Relaxed structures from a DFT study of an adlayer of N(CH3)2 on Si-terminated Mo3Si(110)

They can include metastable forms and reference structures, such as a clean host or a free molecule. Learned potentials proposed many of the starting structures, and made any amorphous part.

A slab (C6H18Mo48N3Si24), relaxed in rev-vdW-DF2 with the first 32 atoms held:
99
Lattice="11.9807 0 0 -3.9936 11.2955 0 0 0 25" pbc="T T F"
Si 5.99 0 6
Si 9.984 1.412 6
Si 1.997 2.824 6
Si 5.99 4.236 6
Si -1.997 5.648 6
Si 1.997 7.06 6
Si 5.99 8.472 6
Si -1.997 9.884 6
Mo 0.499 0.706 6.865
Mo 3.494 0.706 6.865
Mo -0.499 3.53 6.865
Mo 8.486 3.53 6.865
Mo 4.493 6.354 6.865
Mo 7.488 6.354 6.865
Mo 0.499 9.178 6.865
Mo 3.494 9.178 6.865
Mo 7.987 0.706 7.729
Mo 5.99 2.118 7.729
Mo 3.994 3.53 7.729
Mo 1.997 4.942 7.729
Mo 0 6.354 7.729
Mo -1.997 7.766 7.729
Mo 7.987 9.178 7.729
Mo 5.99 10.589 7.729
Mo 1.498 2.118 8.594
Mo 10.483 2.118 8.594
Mo 6.489 4.942 8.594
Mo 9.485 4.942 8.594
Mo 2.496 7.766 8.594
Mo 5.491 7.766 8.594
Mo -1.498 10.589 8.594
Mo 1.498 10.589 8.594
Si 0.004 0.004 9.439
Si 3.985 1.398 9.431
Si 7.988 2.834 9.44
Si 0.005 4.236 9.43
Si 3.993 5.66 9.441
Si 7.985 7.053 9.45
Si 0.005 8.477 9.443
Si 3.997 9.87 9.44
Mo 9.419 0.645 10.33
Mo 6.542 0.801 10.301
Mo 5.446 3.432 10.317
Mo 2.567 3.607 10.315
Mo 1.436 6.289 10.346
Mo -1.462 6.464 10.314
Mo -2.527 9.079 10.324
Mo 6.556 9.232 10.339
Mo 9.986 3.539 11.12
Mo 5.973 6.329 11.138
Mo 2.003 9.177 11.126
Mo 0.009 10.587 11.147
Mo 2.005 0.71 11.152
Mo 0.001 2.127 11.159
Mo 7.984 4.94 11.152
Mo 3.99 7.744 11.199
Mo 0.416 4.821 12.023
Mo 4.44 10.469 12.02
Mo 7.556 10.712 12.021
Mo 4.445 2.032 12.102
Mo 7.588 2.229 12.146
Mo 3.526 4.995 12.128
Mo 8.393 7.654 12.158
Mo -0.4 7.898 12.157
Si 6.064 0.085 12.651
Si 9.972 1.373 12.742
Si 2.055 2.887 12.688
Si 5.933 4.14 12.682
Si -1.941 5.749 12.663
Si -2.045 9.818 12.688
Si 1.975 7.007 12.76
Si 6.015 8.507 12.753
N 8.87 1.883 14.152
N 0.865 7.531 14.157
N 7.115 8 14.163
H 9.473 3.909 14.255
H 6.513 5.974 14.269
H 1.519 9.543 14.264
H 0.329 5.517 14.6
H 7.612 10.024 14.602
H 4.382 11.155 14.594
C 9.154 3.103 14.926
C 6.833 6.781 14.938
C 1.172 8.746 14.931
C 8.479 0.83 15.105
C 0.456 6.485 15.11
C 7.505 9.054 15.114
H 8.241 3.425 15.455
H 7.746 6.461 15.467
H 0.263 9.094 15.451
H 7.507 1.078 15.563
H -0.509 6.755 15.572
H 8.475 8.806 15.576
H 9.952 2.918 15.67
H 6.034 6.964 15.682
H 1.957 8.542 15.683
H 9.243 0.73 15.899
H 1.22 6.365 15.9
H 6.74 9.157 15.906

A slab (C6H18Mo48N3Si24), relaxed in rev-vdW-DF2 with the first 32 atoms held:
99
Lattice="11.9807 0 0 -3.9936 11.2955 0 0 0 25" pbc="T T F"
Si 5.99 0 6
Si 9.984 1.412 6
Si 1.997 2.824 6
Si 5.99 4.236 6
Si -1.997 5.648 6
Si 1.997 7.06 6
Si 5.99 8.472 6
Si -1.997 9.884 6
Mo 0.499 0.706 6.865
Mo 3.494 0.706 6.865
Mo -0.499 3.53 6.865
Mo 8.486 3.53 6.865
Mo 4.493 6.354 6.865
Mo 7.488 6.354 6.865
Mo 0.499 9.178 6.865
Mo 3.494 9.178 6.865
Mo 7.987 0.706 7.729
Mo 5.99 2.118 7.729
Mo 3.994 3.53 7.729
Mo 1.997 4.942 7.729
Mo 0 6.354 7.729
Mo -1.997 7.766 7.729
Mo 7.987 9.178 7.729
Mo 5.99 10.589 7.729
Mo 1.498 2.118 8.594
Mo 10.483 2.118 8.594
Mo 6.489 4.942 8.594
Mo 9.485 4.942 8.594
Mo 2.496 7.766 8.594
Mo 5.491 7.766 8.594
Mo -1.498 10.589 8.594
Mo 1.498 10.589 8.594
Si 0.003 0.018 9.438
Si 3.995 1.412 9.425
Si -0.011 4.223 9.445
Si 4.001 5.646 9.446
Si 7.988 7.049 9.447
Si 0.006 8.468 9.418
Si 3.997 9.876 9.426
Si 7.989 2.832 9.458
Mo 9.426 0.642 10.338
Mo 6.553 0.794 10.309
Mo 2.547 3.608 10.315
Mo 1.464 6.248 10.317
Mo -1.452 6.432 10.341
Mo -2.559 9.101 10.306
Mo 6.573 9.248 10.31
Mo 5.448 3.459 10.355
Mo 1.986 0.701 11.139
Mo 6.008 6.35 11.146
Mo 4.005 7.745 11.149
Mo 2.003 9.165 11.132
Mo 0.002 10.586 11.124
Mo -0.005 2.123 11.178
Mo 9.983 3.53 11.165
Mo 7.991 4.933 11.172
Mo 4.409 1.967 12.018
Mo -0.386 7.899 12.005
Mo 4.416 10.453 12.008
Mo 0.454 4.881 12.121
Mo 3.583 5.03 12.143
Mo 8.448 7.67 12.145
Mo 7.54 10.661 12.11
Mo 7.557 2.214 12.177
Si 6.04 0.056 12.664
Si 9.972 1.346 12.747
Si 2.046 2.891 12.678
Si -1.941 5.683 12.743
Si 1.962 6.98 12.691
Si 6.066 8.546 12.676
Si -2.043 9.832 12.665
Si 5.974 4.181 12.779
N 4.77 4.671 14.147
N 9.268 6.659 14.141
N 8.873 1.788 14.17
H 9.493 3.795 14.342
H 5.234 6.734 14.305
H 7.508 5.52 14.357
H -0.882 7.701 14.497
H 4.373 11.046 14.542
H 4.405 2.612 14.572
C 4.875 5.911 14.935
C 9.185 2.966 14.989
C 8.165 6.152 14.966
C -1.782 7.364 15.038
C 8.495 0.699 15.086
C 4.407 3.59 15.079
H 3.879 6.178 15.324
H 7.585 7.004 15.357
H 3.397 3.763 15.487
H -2.27 8.255 15.466
H 7.538 0.937 15.579
H 8.29 3.263 15.56
H 10.004 2.749 15.7
H 8.544 5.566 15.823
H 5.561 5.777 15.791
H 9.278 0.552 15.853
H 5.136 3.546 15.911
H -1.456 6.692 15.853

A slab (C8H24Mo48N4Si24), relaxed in rev-vdW-DF2 with the first 32 atoms held:
108
Lattice="11.9807 0 0 -3.9936 11.2955 0 0 0 25" pbc="T T F"
Si 5.99 0 6
Si 9.984 1.412 6
Si 1.997 2.824 6
Si 5.99 4.236 6
Si -1.997 5.648 6
Si 1.997 7.06 6
Si 5.99 8.472 6
Si -1.997 9.884 6
Mo 0.499 0.706 6.865
Mo 3.494 0.706 6.865
Mo -0.499 3.53 6.865
Mo 8.486 3.53 6.865
Mo 4.493 6.354 6.865
Mo 7.488 6.354 6.865
Mo 0.499 9.178 6.865
Mo 3.494 9.178 6.865
Mo 7.987 0.706 7.729
Mo 5.99 2.118 7.729
Mo 3.994 3.53 7.729
Mo 1.997 4.942 7.729
Mo 0 6.354 7.729
Mo -1.997 7.766 7.729
Mo 7.987 9.178 7.729
Mo 5.99 10.589 7.729
Mo 1.498 2.118 8.594
Mo 10.483 2.118 8.594
Mo 6.489 4.942 8.594
Mo 9.485 4.942 8.594
Mo 2.496 7.766 8.594
Mo 5.491 7.766 8.594
Mo -1.498 10.589 8.594
Mo 1.498 10.589 8.594
Si 0 0.003 9.448
Si 3.998 1.405 9.433
Si 7.987 2.827 9.448
Si 0.005 4.229 9.433
Si 3.994 5.651 9.448
Si 7.992 7.053 9.433
Si 0 8.475 9.448
Si 3.998 9.877 9.433
Mo 9.443 0.635 10.348
Mo 6.553 0.792 10.303
Mo 5.449 3.459 10.348
Mo 2.56 3.615 10.303
Mo 1.456 6.283 10.348
Mo -1.434 6.439 10.303
Mo -2.538 9.107 10.348
Mo 6.553 9.263 10.303
Mo 1.998 0.693 11.124
Mo 9.985 3.517 11.124
Mo 5.992 6.341 11.124
Mo 1.998 9.165 11.124
Mo 0.002 2.101 11.162
Mo 7.989 4.925 11.162
Mo 3.996 7.749 11.162
Mo 0.002 10.572 11.162
Mo 4.427 1.984 12.023
Mo 0.433 4.808 12.023
Mo 8.42 7.632 12.023
Mo 4.427 10.456 12.023
Mo 7.579 2.236 12.165
Mo 3.586 5.06 12.165
Mo -0.408 7.884 12.166
Mo 7.58 10.708 12.165
Si 6.071 0.082 12.653
Si 2.077 2.906 12.653
Si -1.916 5.73 12.653
Si 6.071 8.554 12.653
Si 9.975 1.359 12.772
Si 5.982 4.182 12.771
Si 1.989 7.006 12.772
Si -2.005 9.831 12.772
N 8.85 1.881 14.166
N 4.857 4.705 14.166
N 0.863 7.529 14.166
N -3.13 10.354 14.166
H 1.467 1.085 14.271
H 9.456 3.907 14.271
H 5.465 6.73 14.271
H 1.469 9.555 14.271
H 4.364 2.681 14.609
H 0.371 5.504 14.609
H 8.359 8.329 14.609
H 4.364 11.152 14.609
C 1.157 0.274 14.94
C 9.142 3.098 14.94
C 5.152 5.921 14.94
C 1.156 8.745 14.94
C 8.462 0.827 15.118
C 4.469 3.652 15.119
C 0.475 6.475 15.118
C 8.462 9.301 15.118
H 0.252 0.594 15.486
H 8.236 3.42 15.482
H 4.246 6.244 15.483
H 0.25 9.067 15.482
H 7.49 1.074 15.58
H 3.498 3.898 15.581
H -0.497 6.721 15.58
H 7.489 9.546 15.579
H 1.966 0.088 15.673
H 9.947 2.911 15.677
H 5.958 5.733 15.676
H 1.962 8.559 15.676
H 9.227 0.726 15.912
H 5.235 3.55 15.911
H 1.24 6.374 15.912
H -2.755 9.2 15.912

A slab (C8H24Mo48N4Si24), relaxed in rev-vdW-DF2 with the first 32 atoms held:
108
Lattice="11.9807 0 0 -3.9936 11.2955 0 0 0 25" pbc="T T F"
Si 5.99 0 6
Si 9.984 1.412 6
Si 1.997 2.824 6
Si 5.99 4.236 6
Si -1.997 5.648 6
Si 1.997 7.06 6
Si 5.99 8.472 6
Si -1.997 9.884 6
Mo 0.499 0.706 6.865
Mo 3.494 0.706 6.865
Mo -0.499 3.53 6.865
Mo 8.486 3.53 6.865
Mo 4.493 6.354 6.865
Mo 7.488 6.354 6.865
Mo 0.499 9.178 6.865
Mo 3.494 9.178 6.865
Mo 7.987 0.706 7.729
Mo 5.99 2.118 7.729
Mo 3.994 3.53 7.729
Mo 1.997 4.942 7.729
Mo 0 6.354 7.729
Mo -1.997 7.766 7.729
Mo 7.987 9.178 7.729
Mo 5.99 10.589 7.729
Mo 1.498 2.118 8.594
Mo 10.483 2.118 8.594
Mo 6.489 4.942 8.594
Mo 9.485 4.942 8.594
Mo 2.496 7.766 8.594
Mo 5.491 7.766 8.594
Mo -1.498 10.589 8.594
Mo 1.498 10.589 8.594
Si 11.977 0.006 9.438
Si 3.991 1.403 9.442
Si 7.99 2.833 9.443
Si 0.004 4.23 9.437
Si 3.99 5.653 9.438
Si 7.985 7.051 9.442
Si 0.003 8.48 9.443
Si 3.998 9.878 9.437
Mo 9.416 0.648 10.334
Mo 6.524 0.812 10.313
Mo 5.457 3.423 10.312
Mo 2.566 3.587 10.334
Mo 1.429 6.296 10.334
Mo -1.463 6.46 10.313
Mo -2.53 9.07 10.312
Mo 6.559 9.235 10.334
Mo 1.991 0.696 11.125
Mo 9.991 3.538 11.125
Mo 7.988 4.941 11.148
Mo 5.984 6.344 11.125
Mo 2.004 9.186 11.125
Mo 0 10.589 11.148
Mo 0.001 2.118 11.185
Mo 3.994 7.765 11.185
Mo 0.439 4.824 12.027
Mo 3.556 5.058 12.027
Mo 4.433 10.472 12.027
Mo 7.549 10.706 12.027
Mo 4.397 1.993 12.154
Mo 7.584 2.241 12.155
Mo 8.391 7.641 12.154
Mo -0.403 7.889 12.155
Si 6.057 0.093 12.665
Si 9.956 1.368 12.749
Si 5.925 4.141 12.664
Si -1.93 5.74 12.665
Si 1.969 7.016 12.748
Si -2.062 9.789 12.664
Si 2.027 2.867 12.75
Si 6.021 8.515 12.75
N 8.867 1.886 14.165
N 3.118 2.344 14.165
N 0.88 7.533 14.165
N 7.112 7.991 14.165
H 2.486 0.326 14.26
H 9.488 3.907 14.264
H 6.477 5.974 14.26
H 1.498 9.555 14.264
H 3.637 4.359 14.611
H 0.367 5.515 14.606
H 7.632 10.006 14.612
H 4.36 11.164 14.607
C 2.824 1.124 14.932
C 9.162 3.104 14.936
C 6.817 6.771 14.932
C 1.174 8.752 14.936
C 8.473 0.836 15.119
C 3.52 3.389 15.12
C 0.486 6.483 15.119
C 7.514 9.035 15.121
H 3.737 0.784 15.452
H 8.253 3.435 15.467
H 7.729 6.43 15.45
H 0.265 9.081 15.467
H 7.507 1.095 15.587
H 4.489 3.127 15.579
H -0.48 6.742 15.586
H 8.483 8.773 15.579
H 2.035 1.314 15.685
H 9.961 2.915 15.679
H 6.029 6.962 15.686
H 1.973 8.563 15.679
H 9.241 0.725 15.908
H 2.757 3.497 15.915
H 1.254 6.372 15.907
H 6.752 9.143 15.915

A slab (C8H24Mo48N4Si24), relaxed in rev-vdW-DF2 with the first 32 atoms held:
108
Lattice="11.9807 0 0 -3.9936 11.2955 0 0 0 25" pbc="T T F"
Si 5.99 0 6
Si 9.984 1.412 6
Si 1.997 2.824 6
Si 5.99 4.236 6
Si -1.997 5.648 6
Si 1.997 7.06 6
Si 5.99 8.472 6
Si -1.997 9.884 6
Mo 0.499 0.706 6.865
Mo 3.494 0.706 6.865
Mo -0.499 3.53 6.865
Mo 8.486 3.53 6.865
Mo 4.493 6.354 6.865
Mo 7.488 6.354 6.865
Mo 0.499 9.178 6.865
Mo 3.494 9.178 6.865
Mo 7.987 0.706 7.729
Mo 5.99 2.118 7.729
Mo 3.994 3.53 7.729
Mo 1.997 4.942 7.729
Mo 0 6.354 7.729
Mo -1.997 7.766 7.729
Mo 7.987 9.178 7.729
Mo 5.99 10.589 7.729
Mo 1.498 2.118 8.594
Mo 10.483 2.118 8.594
Mo 6.489 4.942 8.594
Mo 9.485 4.942 8.594
Mo 2.496 7.766 8.594
Mo 5.491 7.766 8.594
Mo -1.498 10.589 8.594
Mo 1.498 10.589 8.594
Si 0 0.003 9.448
Si 3.998 1.405 9.433
Si 7.987 2.827 9.448
Si 0.005 4.229 9.433
Si 3.994 5.651 9.448
Si 7.992 7.053 9.432
Si 0 8.475 9.448
Si 3.998 9.877 9.433
Mo 9.443 0.635 10.348
Mo 6.553 0.792 10.303
Mo 5.449 3.459 10.348
Mo 2.56 3.615 10.303
Mo 1.456 6.283 10.348
Mo -1.433 6.439 10.303
Mo -2.538 9.107 10.348
Mo 6.554 9.263 10.303
Mo 1.998 0.693 11.124
Mo 9.985 3.517 11.125
Mo 5.991 6.341 11.124
Mo 1.998 9.165 11.125
Mo 0.001 2.101 11.163
Mo 7.989 4.925 11.162
Mo 3.995 7.748 11.162
Mo 0.002 10.572 11.162
Mo 4.427 1.985 12.023
Mo 0.434 4.809 12.023
Mo 8.42 7.632 12.023
Mo 4.427 10.457 12.023
Mo 7.579 2.237 12.166
Mo 3.586 5.061 12.166
Mo -0.408 7.885 12.166
Mo 7.579 10.709 12.166
Si 6.071 0.082 12.652
Si 2.077 2.906 12.652
Si -1.917 5.73 12.653
Si 6.071 8.553 12.653
Si 9.973 1.358 12.772
Si 5.981 4.182 12.772
Si 1.986 7.005 12.773
Si -2.006 9.829 12.772
N 8.848 1.882 14.166
N 4.857 4.707 14.167
N 0.862 7.531 14.168
N -3.129 10.354 14.167
H 1.483 1.081 14.27
H 9.46 3.907 14.272
H 5.473 6.729 14.272
H 1.475 9.555 14.272
H 4.359 2.683 14.609
H 0.367 5.507 14.61
H 8.349 8.332 14.611
H 4.359 11.154 14.609
C 1.163 0.274 14.94
C 9.143 3.098 14.941
C 5.153 5.922 14.941
C 1.158 8.746 14.941
C 8.457 0.83 15.118
C 4.465 3.654 15.118
C 0.472 6.478 15.119
C 8.46 9.302 15.12
H 0.258 0.603 15.48
H 8.237 3.423 15.482
H 4.247 6.25 15.479
H 0.252 9.072 15.482
H 7.485 1.077 15.578
H 3.493 3.903 15.579
H -0.5 6.726 15.579
H 7.49 9.554 15.583
H 1.967 0.083 15.677
H 9.947 2.909 15.678
H 5.955 5.732 15.68
H 1.963 8.558 15.678
H 9.221 0.728 15.912
H 5.229 3.551 15.913
H 1.236 6.375 15.914
H -2.755 9.197 15.912

A slab (C8H24Mo48N4Si24), relaxed in rev-vdW-DF2 with the first 32 atoms held:
108
Lattice="11.9807 0 0 -3.9936 11.2955 0 0 0 25" pbc="T T F"
Si 5.99 0 6
Si 9.984 1.412 6
Si 1.997 2.824 6
Si 5.99 4.236 6
Si -1.997 5.648 6
Si 1.997 7.06 6
Si 5.99 8.472 6
Si -1.997 9.884 6
Mo 0.499 0.706 6.865
Mo 3.494 0.706 6.865
Mo -0.499 3.53 6.865
Mo 8.486 3.53 6.865
Mo 4.493 6.354 6.865
Mo 7.488 6.354 6.865
Mo 0.499 9.178 6.865
Mo 3.494 9.178 6.865
Mo 7.987 0.706 7.729
Mo 5.99 2.118 7.729
Mo 3.994 3.53 7.729
Mo 1.997 4.942 7.729
Mo 0 6.354 7.729
Mo -1.997 7.766 7.729
Mo 7.987 9.178 7.729
Mo 5.99 10.589 7.729
Mo 1.498 2.118 8.594
Mo 10.483 2.118 8.594
Mo 6.489 4.942 8.594
Mo 9.485 4.942 8.594
Mo 2.496 7.766 8.594
Mo 5.491 7.766 8.594
Mo -1.498 10.589 8.594
Mo 1.498 10.589 8.594
Si 3.988 1.402 9.441
Si 7.994 2.841 9.431
Si -0.005 4.233 9.44
Si 3.989 5.662 9.438
Si 7.984 7.05 9.444
Si -3.992 11.294 9.43
Si 0.001 8.478 9.45
Si 3.999 9.88 9.452
Mo 9.432 0.647 10.33
Mo 6.528 0.804 10.305
Mo 5.434 3.438 10.3
Mo 2.561 3.593 10.329
Mo 1.429 6.299 10.339
Mo -1.466 6.452 10.326
Mo -2.53 9.066 10.314
Mo 6.554 9.235 10.335
Mo 1.989 0.698 11.121
Mo 7.98 4.939 11.149
Mo 5.984 6.354 11.127
Mo 2.01 9.198 11.136
Mo -0.009 2.113 11.153
Mo 9.98 3.518 11.152
Mo 3.997 7.78 11.197
Mo 0.004 10.593 11.154
Mo 0.436 4.824 12.025
Mo 3.546 5.058 12.022
Mo 7.556 10.703 12.005
Mo 4.395 2.004 12.148
Mo 7.539 2.197 12.07
Mo 4.476 10.557 12.079
Mo 8.384 7.63 12.159
Mo -0.409 7.879 12.163
Si 5.92 4.146 12.648
Si 6.059 0.099 12.678
Si 2.01 2.853 12.733
Si -1.951 5.715 12.687
Si -2.059 9.788 12.658
Si 9.957 1.385 12.835
Si 1.968 7.021 12.756
Si 6.014 8.545 12.762
N 3.092 2.352 14.159
N 0.877 7.539 14.171
N 7.121 7.995 14.156
H 2.473 0.33 14.261
H 6.425 5.998 14.257
H 1.502 9.558 14.268
H -0.46 3.196 14.426
N 10.186 1.586 14.576
H 3.594 4.373 14.598
H 0.368 5.523 14.611
H 7.67 10.003 14.611
C 2.807 1.131 14.931
C 6.799 6.781 14.925
C 1.171 8.758 14.941
H 4.946 11.249 15.03
C 3.482 3.405 15.111
C 0.48 6.491 15.125
C 7.551 9.03 15.113
C 10.915 2.679 15.184
H 7.707 6.409 15.43
H 3.722 0.799 15.45
C 9.441 0.794 15.537
H 0.26 9.093 15.466
H 4.449 3.152 15.578
H 10.233 3.424 15.644
H -0.489 6.745 15.586
H 8.523 8.753 15.554
H 2.018 1.319 15.684
H 6.028 6.998 15.689
H 1.966 8.569 15.687
H 2.713 3.511 15.9
H 1.245 6.383 15.918
H 6.803 9.138 15.919
H 8.665 1.396 16.049
H -0.392 2.304 15.98
H 10.117 0.384 16.312

A slab (C10H30Mo48N5Si24), relaxed in rev-vdW-DF2 with the first 32 atoms held:
117
Lattice="11.9807 0 0 -3.9936 11.2955 0 0 0 25" pbc="T T F"
Si 5.99 0 6
Si 9.984 1.412 6
Si 1.997 2.824 6
Si 5.99 4.236 6
Si -1.997 5.648 6
Si 1.997 7.06 6
Si 5.99 8.472 6
Si -1.997 9.884 6
Mo 0.499 0.706 6.865
Mo 3.494 0.706 6.865
Mo -0.499 3.53 6.865
Mo 8.486 3.53 6.865
Mo 4.493 6.354 6.865
Mo 7.488 6.354 6.865
Mo 0.499 9.178 6.865
Mo 3.494 9.178 6.865
Mo 7.987 0.706 7.729
Mo 5.99 2.118 7.729
Mo 3.994 3.53 7.729
Mo 1.997 4.942 7.729
Mo 0 6.354 7.729
Mo -1.997 7.766 7.729
Mo 7.987 9.178 7.729
Mo 5.99 10.589 7.729
Mo 1.498 2.118 8.594
Mo 10.483 2.118 8.594
Mo 6.489 4.942 8.594
Mo 9.485 4.942 8.594
Mo 2.496 7.766 8.594
Mo 5.491 7.766 8.594
Mo -1.498 10.589 8.594
Mo 1.498 10.589 8.594
Si 8.004 2.827 9.435
Si 3.989 5.651 9.42
Si 7.983 7.06 9.421
Si -0.005 8.48 9.445
Si 3.98 9.879 9.431
Si 0.006 0.005 9.451
Si 3.991 1.412 9.463
Si -0.002 4.232 9.453
Mo 9.446 0.622 10.332
Mo 6.527 0.792 10.301
Mo 5.452 3.461 10.326
Mo 2.556 3.59 10.332
Mo 1.428 6.304 10.337
Mo -1.443 6.427 10.308
Mo -2.551 9.109 10.349
Mo 6.553 9.264 10.302
Mo 7.981 4.937 11.118
Mo 5.982 6.349 11.123
Mo 3.972 7.764 11.123
Mo -0.013 10.594 11.148
Mo 1.983 0.695 11.164
Mo 0.004 2.117 11.158
Mo 9.986 3.529 11.167
Mo 1.971 9.162 11.17
Mo 3.577 5.083 11.986
Mo 8.371 7.628 12.013
Mo 4.391 10.465 12.004
Mo 4.451 2.073 12.142
Mo 7.538 2.186 12.075
Mo 0.473 4.903 12.084
Mo -0.449 7.854 12.12
Mo 7.552 10.68 12.169
Si 6.033 8.54 12.649
Si 6.035 0.101 12.679
Si 9.935 1.385 12.721
Si 2.014 2.9 12.737
Si -1.949 5.709 12.679
Si 5.972 4.238 12.804
Si -2.049 9.84 12.764
Si 1.96 7.03 12.865
N 3.162 2.435 14.127
N -1.218 8.892 14.146
N 10.682 0.53 14.178
H 2.667 0.393 14.284
H 0.387 1.782 14.347
H 0.547 10.048 14.312
H 3.795 8.645 14.409
N 6.42 4.501 14.492
H 4.922 10.694 14.533
H 7.569 2.738 14.603
H 3.543 4.482 14.558
N 2.398 7.093 14.593
H 8.95 7.845 14.551
H 5.287 6.247 14.702
C 3.047 1.205 14.914
H 8.491 4.235 14.946
C -0.106 9.431 14.941
C -0.303 1.23 14.996
C 3.498 3.508 15.072
C 7.501 3.742 15.076
H 1.134 5.485 15.084
C -2.122 8.189 15.071
C 5.778 11.114 15.086
C 6.123 5.729 15.192
H 6.988 6.428 15.202
C 3.226 8.12 15.19
H 4.044 0.932 15.297
H 0.483 8.598 15.344
H 4.483 3.318 15.525
H -1.621 7.303 15.496
H 0.264 0.496 15.592
C 1.705 6.288 15.579
H 6.307 10.278 15.577
H 11.192 1.946 15.688
H 2.626 8.874 15.743
H 2.37 1.345 15.776
H -0.481 10.032 15.789
H 9.377 0.506 15.858
H 2.728 3.561 15.863
H 3.944 7.681 15.91
H -2.429 8.866 15.892
H 7.331 3.581 16.159
H 5.845 5.524 16.246
H 0.994 6.884 16.188
H 2.424 5.831 16.284

A slab (C10H30Mo48N5Si24), relaxed in rev-vdW-DF2 with the first 32 atoms held:
117
Lattice="11.9807 0 0 -3.9936 11.2955 0 0 0 25" pbc="T T F"
Si 5.99 0 6
Si 9.984 1.412 6
Si 1.997 2.824 6
Si 5.99 4.236 6
Si -1.997 5.648 6
Si 1.997 7.06 6
Si 5.99 8.472 6
Si -1.997 9.884 6
Mo 0.499 0.706 6.865
Mo 3.494 0.706 6.865
Mo -0.499 3.53 6.865
Mo 8.486 3.53 6.865
Mo 4.493 6.354 6.865
Mo 7.488 6.354 6.865
Mo 0.499 9.178 6.865
Mo 3.494 9.178 6.865
Mo 7.987 0.706 7.729
Mo 5.99 2.118 7.729
Mo 3.994 3.53 7.729
Mo 1.997 4.942 7.729
Mo 0 6.354 7.729
Mo -1.997 7.766 7.729
Mo 7.987 9.178 7.729
Mo 5.99 10.589 7.729
Mo 1.498 2.118 8.594
Mo 10.483 2.118 8.594
Mo 6.489 4.942 8.594
Mo 9.485 4.942 8.594
Mo 2.496 7.766 8.594
Mo 5.491 7.766 8.594
Mo -1.498 10.589 8.594
Mo 1.498 10.589 8.594
Si 7.992 2.829 9.423
Si -0.004 4.234 9.442
Si 3.987 5.66 9.438
Si 7.991 7.06 9.427
Si 3.982 9.87 9.438
Si 3.98 1.408 9.457
Si 0.004 8.482 9.452
Si -3.981 11.288 9.456
Mo 9.428 0.621 10.284
Mo 6.546 0.762 10.317
Mo 5.445 3.461 10.318
Mo 2.529 3.607 10.337
Mo 1.413 6.285 10.316
Mo -1.407 6.427 10.316
Mo -2.532 9.102 10.343
Mo 6.514 9.248 10.34
Mo -0.001 2.106 11.126
Mo 9.992 3.533 11.137
Mo 7.982 4.957 11.122
Mo 5.99 6.357 11.138
Mo 1.987 9.178 11.135
Mo 1.995 0.705 11.215
Mo 4.003 7.774 11.166
Mo 0.005 10.598 11.167
Mo 7.558 2.232 11.985
Mo 3.595 5.03 12.016
Mo 8.383 7.65 12.002
Mo 4.46 2.077 12.059
Mo 4.418 10.487 12.104
Mo 7.497 10.618 12.09
Mo 0.417 4.805 12.158
Mo -0.416 7.895 12.169
Si 9.921 1.322 12.634
Si 6.03 0.085 12.746
Si -1.933 5.724 12.655
Si 1.937 6.969 12.666
Si 2.052 2.869 12.767
Si 6.009 4.204 12.808
Si -2.09 9.831 12.762
Si 5.985 8.511 12.873
N 3.19 10.852 14.118
N 1.16 3.727 14.162
N -1.242 8.964 14.164
H -0.492 2.406 14.251
H 2.551 8.837 14.284
H 0.38 10.304 14.328
H 8.34 4.983 14.4
H 4.944 6.316 14.431
N 6.487 4.001 14.515
H 7.654 1.585 14.562
H 2.855 4.926 14.621
H 9.036 7.749 14.575
N 6.015 8.109 14.607
C 0.117 3.021 14.923
C 3 9.625 14.902
H 4.77 2.863 14.954
C -0.271 9.707 14.977
C 7.626 0.601 15.055
C 1.982 4.481 15.123
C 7.686 4.514 15.148
C -2.073 8.18 15.093
H 7.179 9.793 15.085
C 5.268 7.025 15.207
H 3.976 9.279 15.26
H 8.64 0.375 15.427
H -0.54 3.754 15.422
C 5.565 3.422 15.475
H -1.482 7.349 15.515
H 8.251 3.696 15.639
H 1.389 5.301 15.563
H 0.337 8.998 15.558
C 6.585 9.012 15.586
H 0.571 2.367 15.691
H 4.364 7.379 15.745
H -0.789 10.389 15.68
H 2.355 9.817 15.778
H 6.931 0.653 15.914
H 2.337 3.814 15.931
H 7.455 5.266 15.928
H 5.887 6.486 15.945
H -2.433 8.823 15.915
H 5.086 4.201 16.102
H 6.092 2.729 16.154
H 5.807 9.514 16.198
H 7.242 8.463 16.288
